Relaxed structures from a DFT study of the Si vacancy at the C core of the basal 90° Shockley partial in SiC (P63mc)

They can include metastable forms and reference structures, such as a clean host or a free molecule. Learned potentials proposed many of the starting structures, and made any amorphous part.

The defect in the dipole's cell (C448Si447, charge -1, net moment 1 μB), relaxed in r2SCAN:
895
Lattice="19.5527 -20.1928 -1.5565 17.7566 20.1928 1.5522 0 0 12.3107" pbc="T T T"
C 8.876 -5.481 -0.067
C 10.569 -2.921 -0.065
C 17.583 -17.964 -0.008
Si 19.377 -17.344 -0.001
C 19.459 -15.45 -0.002
Si 15.941 -14.791 -0.007
Si 21.25 -14.83 0
C 15.969 -12.9 -0.009
C 21.286 -12.926 -0.004
Si 14.205 -12.266 -0.012
Si 19.514 -12.289 -0.007
Si 24.86 -12.328 -0.009
C 14.2 -10.392 -0.016
C 19.52 -10.396 -0.01
C 24.868 -10.411 -0.007
Si 12.424 -9.774 -0.018
Si 17.74 -9.76 -0.013
Si 23.086 -9.764 -0.008
Si 28.433 -9.773 -0.009
C 12.402 -7.899 -0.027
C 17.716 -7.868 -0.016
C 23.075 -7.851 -0.009
C 28.44 -7.839 -0.005
Si 8.879 -7.33 -0.038
Si 14.158 -7.258 -0.02
Si 19.485 -7.239 -0.013
Si 24.857 -7.205 -0.007
Si 30.233 -7.211 -0.014
C 14.107 -5.378 -0.022
C 19.429 -5.349 -0.014
C 24.827 -5.291 -0.004
C 30.258 -5.292 -0.018
Si 5.408 -4.809 -0.018
Si 10.603 -4.793 -0.048
Si 15.852 -4.731 -0.018
Si 21.195 -4.707 -0.013
Si 32.08 -4.691 -0.009
Si 26.616 -4.622 0.032
C 5.493 -2.928 -0.007
C 15.737 -2.841 -0.015
C 21.078 -2.811 -0.016
C 32.162 -2.784 -0.014
Si 3.795 -2.242 0.017
Si 13.933 -2.223 -0.024
Si 19.254 -2.195 -0.014
Si 24.638 -2.118 0.009
Si 30.374 -2.108 -0.027
C 13.674 -0.347 0.006
C 19.047 -0.31 -0.011
C 36.016 -0.304 -0.001
C 26.562 -2.686 0.091
C 4.068 -0.355 0.08
Si 5.974 0.214 0.13
Si 27.17 0.537 0.369
C 8.06 -3.002 1.375
Si 25.078 0.534 1.4
C 20.238 -17.982 1.542
C 22.127 -15.472 1.542
C 16.809 -15.43 1.531
Si 23.931 -14.865 1.539
Si 18.589 -14.808 1.534
C 23.958 -12.95 1.534
C 13.325 -12.876 1.527
C 18.624 -12.911 1.532
Si 16.856 -12.276 1.528
Si 22.183 -12.303 1.534
C 11.546 -10.401 1.521
C 16.857 -10.392 1.525
C 22.192 -10.4 1.531
C 27.54 -10.421 1.53
Si 9.77 -9.795 1.519
Si 15.08 -9.764 1.522
Si 20.408 -9.763 1.529
Si 25.761 -9.765 1.531
C 9.758 -7.93 1.505
C 15.055 -7.88 1.515
C 20.388 -7.863 1.527
C 25.761 -7.84 1.532
Si 11.514 -7.289 1.507
Si 16.816 -7.246 1.521
Si 22.165 -7.229 1.529
Si 27.547 -7.195 1.538
C 6.253 -5.451 1.517
C 11.478 -5.419 1.497
C 16.759 -5.361 1.519
C 22.115 -5.333 1.528
C 27.555 -5.273 1.548
Si 8.021 -4.847 1.454
Si 13.206 -4.745 1.509
Si 18.514 -4.721 1.522
Si 23.888 -4.679 1.532
Si 29.383 -4.659 1.535
C 2.887 -2.873 1.547
C 13.097 -2.844 1.515
C 18.395 -2.828 1.522
C 23.771 -2.784 1.533
C 29.453 -2.761 1.535
Si 6.378 -2.331 1.543
Si 11.292 -2.226 1.492
Si 16.583 -2.207 1.521
Si 21.932 -2.176 1.527
Si 33.118 -2.173 1.53
C 16.358 -0.323 1.535
C 21.689 -0.293 1.524
C 33.363 -0.28 1.504
Si 14.512 0.291 1.544
Si 19.887 0.329 1.53
Si 35.167 0.336 1.529
Si 29.927 0.395 1.525
C 9.038 1.902 1.537
C 14.379 2.185 1.54
C 19.726 2.222 1.534
C 24.912 2.386 1.548
Si 10.766 2.723 1.534
Si 16.149 2.821 1.536
Si 21.469 2.865 1.534
Si 31.86 2.897 1.546
C 10.686 4.635 1.542
C 16.07 4.714 1.539
C 21.398 4.75 1.542
C 31.922 4.783 1.545
Si 7.073 5.269 1.528
Si 12.469 5.303 1.54
Si 17.838 5.355 1.539
Si 23.148 5.405 1.549
Si 28.427 5.463 1.547
C 7.085 7.204 1.538
C 12.444 7.218 1.543
C 17.799 7.251 1.542
C 23.12 7.284 1.545
C 28.426 7.327 1.541
Si 10.655 7.841 1.542
Si 16.014 7.869 1.542
Si 21.342 7.888 1.543
Si 26.651 7.922 1.546
C 10.658 9.764 1.546
C 16.007 9.765 1.545
C 21.328 9.765 1.542
C 26.643 9.782 1.535
Si 14.229 10.4 1.546
Si 19.558 10.397 1.543
Si 24.867 10.391 1.538
C 14.25 12.307 1.549
C 19.57 12.286 1.546
C 24.864 12.257 1.534
Si 16.039 12.929 1.549
Si 21.346 12.9 1.542
C 21.386 14.78 1.545
Si 27.66 -2.094 1.608
C 1.352 -0.319 1.559
C 10.87 -0.288 1.558
Si 3.168 0.295 1.575
C 3.365 2.187 1.565
C 30.085 2.29 1.559
Si 5.201 2.775 1.566
Si 26.664 2.993 1.601
C 5.259 4.679 1.554
C 26.667 4.848 1.572
C 16.094 14.823 1.552
Si 17.891 15.449 1.552
C 18.004 17.345 1.56
Si 16.258 17.994 1.556
C 28.155 -0.239 1.737
C 9.399 0.342 1.709
C 6.792 -0.49 1.777
C 8.369 -0.415 2.491
Si 8.813 -2.312 2.897
C 12.407 -7.906 3.042
Si 8.878 -7.326 3.039
Si 14.161 -7.264 3.049
C 8.871 -5.467 3.012
C 14.113 -5.385 3.042
Si 10.605 -4.806 3.033
C 10.562 -2.918 3.04
Si 24.679 -2.122 3.041
C 24.41 -0.238 2.997
C 30.821 -0.248 3.016
Si 22.552 0.359 3.042
Si 7.959 2.686 3.03
C 17.579 -17.963 3.071
Si 19.374 -17.343 3.079
C 19.457 -15.449 3.075
Si 15.952 -14.778 3.07
Si 21.249 -14.828 3.079
C 15.976 -12.892 3.069
C 21.285 -12.925 3.074
Si 14.207 -12.268 3.067
Si 19.513 -12.289 3.071
Si 24.86 -12.325 3.071
C 14.202 -10.394 3.062
C 19.519 -10.396 3.068
C 24.868 -10.409 3.071
Si 12.427 -9.778 3.055
Si 17.739 -9.762 3.064
Si 23.085 -9.763 3.07
Si 28.432 -9.771 3.072
C 17.714 -7.869 3.06
C 23.075 -7.85 3.068
C 28.44 -7.838 3.078
Si 19.484 -7.24 3.064
Si 24.857 -7.206 3.07
Si 30.233 -7.211 3.079
C 19.427 -5.35 3.062
C 24.829 -5.294 3.069
C 30.26 -5.292 3.086
Si 5.407 -4.809 3.064
Si 15.856 -4.734 3.054
Si 21.192 -4.709 3.065
Si 32.086 -4.699 3.077
Si 26.619 -4.625 3.076
C 5.489 -2.933 3.08
C 15.743 -2.842 3.056
C 21.072 -2.816 3.063
C 32.182 -2.803 3.081
C 26.57 -2.691 3.078
Si 3.784 -2.247 3.088
Si 13.941 -2.23 3.055
Si 19.25 -2.197 3.061
Si 30.412 -2.112 3.072
C 3.987 -0.352 3.12
C 13.647 -0.354 3.101
C 19.035 -0.313 3.057
C 36.005 -0.302 3.08
Si 11.749 0.244 3.149
Si 0.513 0.319 3.101
Si 17.229 0.314 3.061
Si 32.566 0.362 3.055
C 6.078 2.127 3.101
C 11.677 2.135 3.101
C 17.071 2.207 3.07
C 22.356 2.246 3.075
C 32.713 2.257 3.079
C 27.528 2.378 3.147
Si 2.499 2.823 3.106
Si 13.458 2.785 3.087
Si 18.824 2.844 3.07
Si 24.072 2.93 3.098
Si 34.49 2.872 3.081
Si 29.278 3.002 3.093
C 7.968 4.617 3.05
C 13.382 4.684 3.081
C 18.743 4.731 3.076
C 24.033 4.802 3.098
C 29.301 4.854 3.082
Si 9.766 5.264 3.075
Si 15.159 5.336 3.079
Si 20.501 5.374 3.079
Si 25.784 5.448 3.105
Si 31.071 5.442 3.083
C 9.762 7.197 3.082
C 15.124 7.24 3.081
C 20.464 7.263 3.081
C 25.771 7.314 3.088
Si 7.982 7.846 3.08
Si 13.333 7.856 3.082
Si 18.684 7.879 3.08
Si 23.995 7.907 3.083
Si 29.31 7.928 3.08
C 13.332 9.764 3.085
C 18.672 9.766 3.082
C 23.983 9.773 3.077
Si 11.552 10.413 3.085
Si 16.898 10.399 3.083
Si 22.211 10.394 3.08
C 11.567 12.339 3.088
C 16.917 12.297 3.086
C 22.216 12.272 3.08
Si 13.365 12.949 3.087
Si 18.699 12.919 3.085
Si 23.989 12.877 3.072
C 13.41 14.85 3.088
C 18.751 14.807 3.089
Si 20.538 15.428 3.087
Si 15.221 15.467 3.09
C 15.328 17.366 3.092
Si 18.914 17.978 3.1
Si 5.79 0.238 3.16
Si 27.876 0.565 3.443
Si 8.338 0.223 4.351
Si 8.018 -4.852 4.545
C 8.055 -2.986 4.484
Si 29.971 0.542 4.474
C 20.238 -17.98 4.618
C 22.127 -15.47 4.619
C 16.807 -15.432 4.61
Si 23.931 -14.862 4.619
Si 18.588 -14.81 4.614
C 13.323 -12.884 4.606
C 18.624 -12.912 4.611
C 23.959 -12.949 4.612
Si 16.857 -12.277 4.608
Si 22.183 -12.302 4.612
C 11.549 -10.402 4.597
C 16.857 -10.392 4.604
C 22.191 -10.4 4.609
C 27.538 -10.422 4.609
Si 9.771 -9.801 4.593
Si 15.08 -9.764 4.599
Si 20.409 -9.762 4.607
Si 25.761 -9.765 4.61
C 9.762 -7.94 4.576
C 15.054 -7.88 4.592
C 20.389 -7.861 4.604
C 25.759 -7.838 4.611
Si 11.521 -7.309 4.578
Si 16.816 -7.248 4.597
Si 22.167 -7.226 4.606
Si 27.542 -7.186 4.617
C 6.255 -5.456 4.596
C 11.498 -5.447 4.565
C 16.761 -5.364 4.594
C 22.121 -5.328 4.604
C 27.532 -5.249 4.627
Si 13.236 -4.783 4.588
Si 18.516 -4.723 4.599
Si 23.899 -4.672 4.605
Si 29.337 -4.608 4.611
C 2.889 -2.866 4.628
C 13.169 -2.905 4.593
C 18.4 -2.831 4.599
C 23.806 -2.769 4.595
C 29.336 -2.632 4.607
Si 6.371 -2.296 4.618
Si 11.402 -2.349 4.606
Si 16.594 -2.211 4.595
Si 21.943 -2.174 4.595
Si 33.128 -2.174 4.612
C 1.367 -0.319 4.649
C 16.392 -0.327 4.597
C 21.691 -0.294 4.57
C 33.363 -0.281 4.61
Si 14.575 0.292 4.603
Si 19.888 0.328 4.587
Si 35.164 0.337 4.622
Si 25.117 0.386 4.597
C 8.807 2.081 4.565
C 14.405 2.186 4.611
C 19.722 2.221 4.607
C 24.959 2.285 4.63
C 30.143 2.393 4.622
Si 10.691 2.688 4.613
Si 16.164 2.826 4.611
Si 21.463 2.865 4.611
Si 31.894 2.939 4.62
C 10.661 4.621 4.621
C 5.264 4.676 4.638
C 16.076 4.717 4.616
C 21.396 4.751 4.617
C 26.664 4.835 4.647
C 31.942 4.812 4.62
Si 7.074 5.273 4.614
Si 12.457 5.295 4.618
Si 17.842 5.357 4.616
Si 23.142 5.418 4.624
Si 28.427 5.452 4.63
C 7.086 7.206 4.619
C 12.439 7.216 4.62
C 17.801 7.253 4.619
C 23.116 7.292 4.622
C 28.426 7.321 4.621
Si 10.654 7.847 4.62
Si 16.015 7.871 4.619
Si 21.34 7.892 4.62
Si 26.652 7.92 4.623
C 10.657 9.767 4.624
C 16.007 9.766 4.622
C 21.327 9.768 4.619
C 26.643 9.78 4.611
Si 14.229 10.403 4.623
Si 19.557 10.398 4.621
Si 24.868 10.391 4.615
C 14.249 12.311 4.625
C 19.57 12.287 4.623
C 24.865 12.26 4.61
Si 16.039 12.93 4.625
Si 21.346 12.901 4.62
C 16.093 14.825 4.628
C 21.386 14.78 4.624
Si 17.891 15.451 4.629
C 18.003 17.349 4.637
Si 16.254 17.995 4.634
Si 27.378 -2.066 4.673
C 6.594 -0.406 4.714
Si 3.195 0.292 4.679
C 3.376 2.183 4.652
Si 5.214 2.771 4.657
Si 26.67 2.974 4.674
C 11.004 -0.522 4.812
C 26.893 -0.233 4.797
C 9.479 -0.557 5.543
Si 8.968 -2.384 5.97
C 17.583 -17.964 6.147
Si 15.941 -14.792 6.148
C 15.97 -12.901 6.146
Si 14.206 -12.268 6.143
Si 19.515 -12.289 6.149
C 14.203 -10.394 6.139
C 19.52 -10.396 6.145
C 24.868 -10.411 6.149
Si 12.426 -9.781 6.136
Si 17.74 -9.761 6.142
Si 23.086 -9.764 6.148
Si 28.432 -9.773 6.148
C 12.406 -7.909 6.126
C 17.714 -7.868 6.138
C 23.074 -7.85 6.146
Si 8.88 -7.348 6.112
Si 14.164 -7.272 6.133
Si 19.485 -7.24 6.142
Si 24.856 -7.205 6.149
Si 30.232 -7.211 6.142
C 8.885 -5.502 6.08
C 14.122 -5.397 6.131
C 19.429 -5.35 6.139
C 30.258 -5.292 6.137
Si 10.638 -4.879 6.122
Si 5.407 -4.811 6.136
Si 15.865 -4.741 6.136
Si 21.195 -4.708 6.141
Si 32.08 -4.691 6.147
C 10.649 -3.051 6.125
C 5.487 -2.928 6.143
C 15.769 -2.852 6.139
C 21.08 -2.812 6.137
C 32.162 -2.784 6.142
Si 13.983 -2.244 6.136
Si 19.258 -2.197 6.137
Si 30.374 -2.108 6.128
C 13.793 -0.358 6.149
C 19.057 -0.312 6.135
C 24.23 -0.262 6.1
C 30.643 -0.216 6.081
Si 17.244 0.313 6.14
Si 22.485 0.349 6.123
Si 32.499 0.372 6.127
C 11.701 2.127 6.138
C 17.075 2.207 6.149
C 22.346 2.245 6.146
Si 7.969 2.708 6.146
Si 13.473 2.798 6.145
Si 18.828 2.842 6.15
Si 19.378 -17.344 6.156
C 19.459 -15.45 6.154
Si 21.251 -14.83 6.158
C 21.286 -12.925 6.152
Si 24.861 -12.328 6.151
C 28.44 -7.839 6.151
C 24.826 -5.291 6.152
Si 26.616 -4.622 6.187
C 26.561 -2.687 6.246
Si 3.79 -2.24 6.175
Si 24.637 -2.118 6.165
C 4.062 -0.35 6.243
C 36.016 -0.303 6.155
Si 11.997 0.233 6.188
Si 0.509 0.321 6.177
C 6.111 2.129 6.216
C 32.701 2.258 6.158
C 27.516 2.354 6.226
Si 2.497 2.826 6.185
Si 24.066 2.934 6.151
Si 29.269 2.95 6.176
Si 34.485 2.869 6.163
C 7.968 4.631 6.156
C 13.389 4.692 6.154
C 18.745 4.73 6.155
C 24.029 4.803 6.156
C 29.295 4.823 6.168
Si 9.766 5.276 6.158
Si 15.164 5.34 6.154
Si 20.503 5.373 6.157
Si 25.783 5.445 6.179
Si 31.065 5.43 6.161
C 9.763 7.205 6.16
C 15.127 7.242 6.158
C 20.465 7.262 6.158
C 25.77 7.312 6.164
Si 7.981 7.845 6.163
Si 13.336 7.858 6.158
Si 18.685 7.879 6.158
Si 23.994 7.906 6.16
Si 29.311 7.928 6.157
C 13.334 9.764 6.161
C 18.672 9.766 6.159
C 23.983 9.771 6.154
Si 11.554 10.409 6.164
Si 16.898 10.4 6.161
Si 22.211 10.393 6.157
C 11.573 12.328 6.167
C 16.917 12.298 6.164
C 22.216 12.271 6.158
Si 13.367 12.946 6.167
Si 18.699 12.919 6.163
Si 23.99 12.873 6.151
C 13.415 14.846 6.17
C 18.751 14.809 6.167
Si 20.538 15.431 6.166
Si 15.224 15.466 6.169
C 15.334 17.364 6.173
Si 18.914 17.979 6.181
Si 5.95 0.231 6.312
Si 27.169 0.537 6.525
Si 9.438 0.178 7.398
C 8.06 -3.051 7.5
Si 8.022 -4.886 7.603
Si 25.076 0.534 7.556
C 8.989 2.065 7.616
C 20.238 -17.982 7.699
C 22.127 -15.473 7.7
C 16.808 -15.43 7.687
Si 23.933 -14.868 7.7
Si 18.588 -14.808 7.69
C 23.959 -12.953 7.692
C 13.327 -12.877 7.683
C 18.624 -12.911 7.687
Si 16.857 -12.277 7.684
Si 22.184 -12.304 7.691
C 11.549 -10.403 7.678
C 16.857 -10.393 7.681
C 22.192 -10.401 7.687
C 27.54 -10.424 7.688
Si 9.771 -9.801 7.674
Si 15.08 -9.767 7.679
Si 20.408 -9.764 7.685
Si 25.762 -9.767 7.688
C 9.761 -7.939 7.66
C 15.055 -7.884 7.675
C 20.388 -7.863 7.682
C 25.761 -7.841 7.688
Si 11.524 -7.315 7.672
Si 16.817 -7.25 7.678
Si 22.165 -7.23 7.684
Si 27.547 -7.195 7.694
C 6.249 -5.464 7.669
C 11.504 -5.46 7.669
C 16.765 -5.366 7.677
C 22.114 -5.334 7.683
C 27.554 -5.273 7.704
Si 13.234 -4.776 7.67
Si 18.519 -4.724 7.679
Si 23.888 -4.68 7.688
Si 29.382 -4.659 7.69
C 2.884 -2.874 7.702
C 13.168 -2.89 7.674
C 18.409 -2.832 7.678
C 23.771 -2.784 7.688
C 29.453 -2.761 7.69
Si 6.376 -2.364 7.69
Si 11.397 -2.302 7.657
Si 16.606 -2.212 7.68
Si 21.931 -2.177 7.683
Si 33.117 -2.173 7.686
C 11.202 -0.418 7.702
C 1.353 -0.319 7.717
C 16.413 -0.327 7.684
C 21.688 -0.294 7.679
C 33.362 -0.28 7.659
Si 3.171 0.295 7.744
Si 14.604 0.293 7.697
Si 19.886 0.328 7.686
Si 35.166 0.337 7.685
Si 29.927 0.395 7.68
C 3.366 2.187 7.726
C 14.399 2.187 7.687
C 19.725 2.221 7.69
C 30.084 2.29 7.714
C 24.912 2.386 7.704
Si 5.204 2.777 7.736
Si 10.77 2.751 7.678
Si 16.161 2.827 7.689
Si 21.469 2.864 7.69
Si 31.86 2.897 7.701
C 5.26 4.68 7.716
C 10.696 4.657 7.69
C 16.076 4.718 7.693
C 21.398 4.749 7.697
C 26.667 4.848 7.727
C 31.922 4.783 7.7
Si 7.074 5.269 7.704
Si 12.475 5.314 7.695
Si 17.842 5.357 7.694
Si 23.148 5.404 7.704
Si 28.427 5.463 7.703
C 7.086 7.204 7.704
C 12.447 7.226 7.698
C 17.802 7.253 7.696
C 23.12 7.283 7.7
C 28.427 7.327 7.696
Si 10.656 7.845 7.701
Si 16.016 7.871 7.697
Si 21.343 7.888 7.697
Si 26.651 7.92 7.701
C 10.658 9.766 7.703
C 16.008 9.766 7.7
C 21.328 9.765 7.696
C 26.643 9.779 7.689
Si 14.229 10.401 7.702
Si 19.558 10.397 7.698
Si 24.866 10.386 7.692
C 14.25 12.308 7.705
C 19.57 12.287 7.701
C 24.863 12.252 7.687
Si 16.039 12.929 7.704
Si 21.346 12.9 7.698
C 16.094 14.824 7.707
C 21.386 14.78 7.7
Si 17.891 15.45 7.708
C 18.003 17.346 7.716
Si 16.257 17.994 7.712
Si 27.659 -2.094 7.763
Si 26.663 2.993 7.756
C 6.786 -0.538 7.945
C 28.155 -0.239 7.892
C 8.339 -0.581 8.664
Si 8.806 -2.393 9.041
C 17.578 -17.963 9.227
Si 19.373 -17.343 9.234
C 19.456 -15.449 9.231
Si 15.951 -14.778 9.226
Si 21.248 -14.829 9.234
C 15.976 -12.893 9.224
C 21.284 -12.925 9.229
Si 14.208 -12.269 9.223
Si 19.513 -12.289 9.227
Si 24.865 -12.334 9.228
C 14.203 -10.395 9.22
C 19.519 -10.396 9.224
C 24.871 -10.415 9.227
Si 12.427 -9.78 9.218
Si 17.739 -9.762 9.221
Si 23.087 -9.766 9.226
Si 28.433 -9.772 9.227
C 12.409 -7.91 9.212
C 17.714 -7.87 9.219
C 23.075 -7.852 9.224
C 28.44 -7.839 9.233
Si 8.878 -7.335 9.195
Si 14.164 -7.267 9.213
Si 19.484 -7.24 9.221
Si 24.857 -7.207 9.226
Si 30.233 -7.211 9.235
C 8.873 -5.483 9.166
C 14.121 -5.392 9.211
C 19.428 -5.351 9.221
C 24.829 -5.294 9.224
C 30.26 -5.292 9.242
Si 5.405 -4.822 9.22
Si 10.611 -4.82 9.187
Si 15.863 -4.737 9.215
Si 21.193 -4.709 9.222
Si 32.086 -4.699 9.232
Si 26.619 -4.625 9.232
C 5.484 -2.952 9.225
C 10.567 -2.945 9.169
C 15.766 -2.847 9.217
C 21.073 -2.817 9.221
C 32.182 -2.803 9.237
C 26.569 -2.691 9.234
Si 3.786 -2.249 9.241
Si 13.975 -2.229 9.217
Si 19.253 -2.198 9.222
Si 24.678 -2.122 9.197
Si 30.412 -2.112 9.227
C 13.766 -0.348 9.229
C 19.039 -0.314 9.221
C 36.004 -0.302 9.236
C 24.408 -0.239 9.153
C 30.82 -0.249 9.171
Si 17.235 0.313 9.23
Si 22.55 0.359 9.199
Si 32.565 0.362 9.21
C 11.697 2.139 9.221
C 17.071 2.207 9.228
C 22.355 2.246 9.232
C 32.712 2.257 9.235
Si 7.983 2.607 9.207
Si 13.467 2.794 9.23
Si 18.824 2.843 9.228
Si 34.489 2.872 9.237
Si 29.278 3.002 9.249
C 7.98 4.575 9.226
C 13.39 4.691 9.232
C 18.744 4.731 9.232
C 29.301 4.854 9.238
Si 9.768 5.255 9.233
Si 15.164 5.34 9.234
Si 20.502 5.374 9.235
Si 31.072 5.441 9.238
C 9.762 7.193 9.237
C 15.127 7.243 9.236
C 20.465 7.262 9.236
C 25.771 7.313 9.244
Si 7.984 7.84 9.242
Si 13.335 7.857 9.239
Si 18.685 7.879 9.236
Si 23.995 7.905 9.239
Si 29.311 7.927 9.236
C 13.332 9.765 9.241
C 18.672 9.765 9.237
C 23.983 9.77 9.233
Si 11.552 10.412 9.242
Si 16.898 10.399 9.239
Si 22.21 10.39 9.235
C 11.567 12.339 9.244
C 16.917 12.297 9.242
C 22.213 12.267 9.235
Si 13.365 12.949 9.243
Si 18.698 12.918 9.241
Si 23.986 12.866 9.227
C 13.41 14.85 9.243
C 18.75 14.807 9.244
Si 20.537 15.427 9.243
Si 15.221 15.467 9.246
C 15.327 17.366 9.248
C 4.002 -0.356 9.28
Si 5.831 0.219 9.348
Si 11.917 0.24 9.26
Si 0.512 0.319 9.258
C 6.094 2.106 9.258
C 27.528 2.378 9.303
Si 2.5 2.822 9.266
Si 24.071 2.929 9.253
C 24.032 4.801 9.254
Si 25.784 5.447 9.261
Si 18.912 17.979 9.256
Si 27.876 0.565 9.598
C 8.037 -3.026 10.628
Si 8.625 -0.053 10.63
Si 29.971 0.542 10.629
C 9.76 -7.934 10.737
Si 11.516 -7.292 10.743
C 11.486 -5.424 10.733
Si 8.012 -4.863 10.705
Si 13.223 -4.758 10.742
C 13.14 -2.881 10.738
Si 11.361 -2.251 10.712
C 11.064 -0.425 10.724
C 21.689 -0.294 10.73
Si 19.885 0.328 10.75
C 20.237 -17.981 10.772
C 22.126 -15.471 10.772
C 16.806 -15.432 10.766
Si 23.931 -14.867 10.77
Si 18.587 -14.81 10.769
C 23.957 -12.952 10.765
C 13.322 -12.883 10.762
C 18.623 -12.912 10.766
Si 16.856 -12.276 10.764
Si 22.183 -12.303 10.767
C 11.547 -10.401 10.756
C 16.856 -10.392 10.761
C 22.192 -10.401 10.764
C 27.54 -10.425 10.763
Si 9.771 -9.797 10.752
Si 15.08 -9.763 10.758
Si 20.409 -9.763 10.762
Si 25.763 -9.767 10.765
C 15.054 -7.878 10.755
C 20.39 -7.861 10.76
C 25.76 -7.839 10.766
Si 16.816 -7.247 10.757
Si 22.168 -7.227 10.762
Si 27.543 -7.186 10.772
C 6.248 -5.466 10.752
C 16.76 -5.363 10.757
C 22.121 -5.328 10.761
C 27.532 -5.249 10.782
Si 18.515 -4.722 10.759
Si 23.899 -4.672 10.761
Si 29.337 -4.608 10.767
C 2.891 -2.87 10.782
C 18.398 -2.83 10.761
C 23.805 -2.769 10.752
C 29.336 -2.632 10.762
Si 6.366 -2.306 10.758
Si 16.591 -2.209 10.762
Si 21.943 -2.174 10.753
Si 33.128 -2.174 10.768
Si 27.378 -2.066 10.829
C 1.369 -0.32 10.803
C 16.386 -0.325 10.774
C 33.362 -0.281 10.765
Si 3.201 0.287 10.832
Si 14.56 0.292 10.78
Si 35.164 0.337 10.778
Si 25.117 0.386 10.752
C 8.871 1.937 10.757
C 3.381 2.179 10.807
C 14.398 2.187 10.769
C 19.721 2.221 10.765
C 24.959 2.285 10.785
C 30.143 2.392 10.777
Si 10.708 2.658 10.758
Si 5.228 2.755 10.811
Si 16.159 2.824 10.768
Si 21.462 2.865 10.768
Si 31.894 2.939 10.775
Si 26.67 2.974 10.83
C 10.666 4.605 10.768
C 5.269 4.664 10.795
C 16.076 4.716 10.772
C 21.395 4.751 10.773
C 26.664 4.835 10.803
C 31.942 4.812 10.776
Si 7.089 5.235 10.779
Si 12.457 5.288 10.771
Si 17.842 5.357 10.772
Si 23.142 5.417 10.78
Si 28.427 5.452 10.786
C 7.091 7.185 10.78
C 12.439 7.211 10.775
C 17.802 7.252 10.774
C 23.116 7.291 10.778
C 28.427 7.32 10.777
Si 10.654 7.84 10.776
Si 16.016 7.871 10.775
Si 21.34 7.891 10.775
Si 26.652 7.92 10.78
C 10.658 9.763 10.78
C 16.008 9.766 10.778
C 21.326 9.766 10.774
C 26.643 9.779 10.769
Si 14.229 10.402 10.779
Si 19.556 10.396 10.776
Si 24.867 10.388 10.771
C 14.25 12.31 10.781
C 19.568 12.285 10.779
C 24.863 12.254 10.765
Si 16.039 12.93 10.781
Si 21.344 12.896 10.776
C 16.093 14.824 10.783
C 21.383 14.774 10.778
Si 17.891 15.45 10.785
C 18.003 17.348 10.793
Si 16.254 17.994 10.79
C 6.653 -0.436 10.866
C 26.893 -0.233 10.952
Si 8.854 -2.223 12.102
C 30.643 -0.216 12.236
C 24.232 -0.262 12.255
Si 0.509 0.32 12.329
Si 11.793 0.258 12.278
Si 17.226 0.314 12.309
Si 22.487 0.35 12.279
Si 32.499 0.372 12.283
C 11.69 2.148 12.295
C 17.068 2.207 12.309
C 22.347 2.246 12.302
C 32.701 2.259 12.313
Si 8.001 2.585 12.315
Si 2.497 2.825 12.335
Si 13.461 2.79 12.301
Si 18.823 2.841 12.307
Si 24.066 2.934 12.307
Si 29.27 2.95 12.331
Si 34.485 2.869 12.318
C 7.989 4.563 12.324
C 13.386 4.687 12.31
C 18.743 4.73 12.311
C 24.03 4.803 12.312
C 29.295 4.823 12.324
Si 9.77 5.249 12.31
Si 15.16 5.337 12.31
Si 20.502 5.373 12.313
Si 25.784 5.445 12.335
Si 31.065 5.43 12.316
C 9.763 7.189 12.315
C 15.126 7.24 12.313
C 20.465 7.262 12.314
C 25.77 7.312 12.321
Si 7.984 7.84 12.314
Si 13.334 7.853 12.313
Si 18.684 7.878 12.314
Si 23.994 7.906 12.317
Si 29.31 7.929 12.314
C 13.334 9.761 12.316
C 18.672 9.765 12.316
C 23.983 9.771 12.311
Si 11.554 10.407 12.318
Si 16.898 10.399 12.317
Si 22.21 10.391 12.313
C 11.573 12.327 12.322
C 16.917 12.298 12.319
C 22.213 12.267 12.313
Si 13.367 12.946 12.322
Si 18.699 12.918 12.318
Si 23.987 12.868 12.307
C 13.415 14.846 12.325
C 18.751 14.808 12.322
Si 20.539 15.429 12.321
Si 15.224 15.465 12.324
C 15.334 17.364 12.329
Si 18.917 17.978 12.336
C 6.119 2.107 12.368
C 27.516 2.354 12.381
